Relaxed point defects in Ag3PO4 (P-43n)

Each is one defect in a periodic cell, named by the atoms that it adds and removes. Nearby atoms may have rearranged, and its site needn't be the most stable one. Unless it was free, the lattice is the bulk crystal's, which may come from another functional.

P in place of one O atom (Ag24O31P9, charge +1, atomic moments summing to 1.7 μB), loosely relaxed in r2SCAN:
64
Lattice="6.0192 -6.0192 -6.0192 6.0192 6.0192 -6.0192 6.0192 -6.0192 6.0192" pbc="T T T"
Ag 11.981 -1.336 -9.088
P 9.029 -3.01 -8.977
O 8.17 2.213 -8.058
O 9.895 -2.125 -8.042
Ag 9.058 0.052 -7.575
O 12.799 -0.889 -6.981
O 7.005 -0.922 -6.854
Ag 13.407 -2.939 -6.063
Ag 10.409 -3.021 -5.977
Ag 7.419 -2.918 -5.986
Ag 7.732 2.973 -5.986
O 12.923 -5.066 -5.227
O 11.034 -0.773 -5.163
O 11.186 -6.885 -5.004
O 6.83 0.833 -5.044
P 7.111 -4.978 -4.923
Ag 9.152 -6.064 -4.591
Ag 8.983 0.149 -4.609
Ag 14.998 -6.027 -4.451
O 14.203 -8.12 -3.885
O 15.905 -3.979 -3.885
O 10 -3.85 -3.864
O 8.136 3.831 -3.945
O 8.231 -2.026 -3.797
O 3.929 2.093 -3.797
Ag 12.025 -1.57 -3.203
Ag 12.162 -4.568 -3.067
Ag 6.069 -1.553 -3.115
P 9.035 -9.03 -2.985
P 3.033 -2.99 -3.024
Ag 12.05 -7.504 -2.916
Ag 6.007 -4.52 -2.903
P 9.123 -2.961 -2.943
Ag 6.022 1.643 -2.912
O 3.991 -2.081 -2.219
O 14.099 -9.911 -2.102
O 9.82 -8.063 -2.06
O 8.146 2.081 -2.118
O 8.229 -3.861 -2.041
O 10.045 -2.109 -2.042
Ag 8.995 -5.982 -1.669
Ag 8.871 -0.102 -1.568
Ag 2.909 -0.078 -1.407
O 12.801 -0.944 -1.097
O 11.261 -5.158 -1.004
O 5.153 -4.977 -0.884
O 6.83 -0.951 -0.873
O 5.005 0.804 -0.882
O 10.904 0.752 -0.883
P 11.879 -0.178 -0.129
Ag 10.596 -9.131 -0.034
P 5.985 -5.969 -0.017
P 12.042 -6.05 -0.015
Ag 10.526 -3.228 0.024
Ag 4.596 -2.907 0.002
P 5.984 -0.003 -0.002
Ag 7.594 -3.006 0.06
O 11.059 -6.964 0.761
O 11.118 -1.134 0.821
O 6.956 -5.172 0.879
Ag 9.047 -5.995 1.343
O 8.157 -8.153 2.074
O 4.017 -3.855 2.21
Ag 6.046 -4.389 3.038
